Relaxed structures from a DFT study of perovskite PbTiO3; (001) film at -2% biaxial strain

They can include metastable forms, forms that only their symmetry keeps from distorting, and reference structures, such as a clean host or a free molecule. Many lattices were held, and may come from another functional. Learned potentials proposed many of the starting structures, and made any amorphous part.

A crystal, started in the perovskite structure (PbTiO3), relaxed in PBEsol while clamped as a (001) film:
{"group": "P4mm", "cell": {"a": 3.911, "c": 4.112}, "sites": [["O", "1a", 0, 0, 0.0354], ["O", "2c", 0, 0.5, 0.5418], ["Pb", "1b", 0.5, 0.5, 0.9273], ["Ti", "1a", 0, 0, 0.4665]]}

A crystal, started in the perovskite structure (PbTiO3), relaxed in r2SCAN+rVV10 while clamped as a (001) film:
{"group": "P4mm", "cell": {"a": 3.906, "c": 4.135}, "sites": [["O", "1a", 0, 0, 0.0368], ["O", "2c", 0, 0.5, 0.5423], ["Pb", "1b", 0.5, 0.5, 0.9266], ["Ti", "1a", 0, 0, 0.4647]]}

A crystal, started in the perovskite structure (PbTiO3), relaxed in LDA while clamped as a (001) film:
{"group": "P4mm", "cell": {"a": 3.844, "c": 4.086}, "sites": [["O", "1a", 0, 0, 0.0311], ["O", "2c", 0, 0.5, 0.5413], ["Pb", "1b", 0.5, 0.5, 0.933], ["Ti", "1a", 0, 0, 0.4661]]}
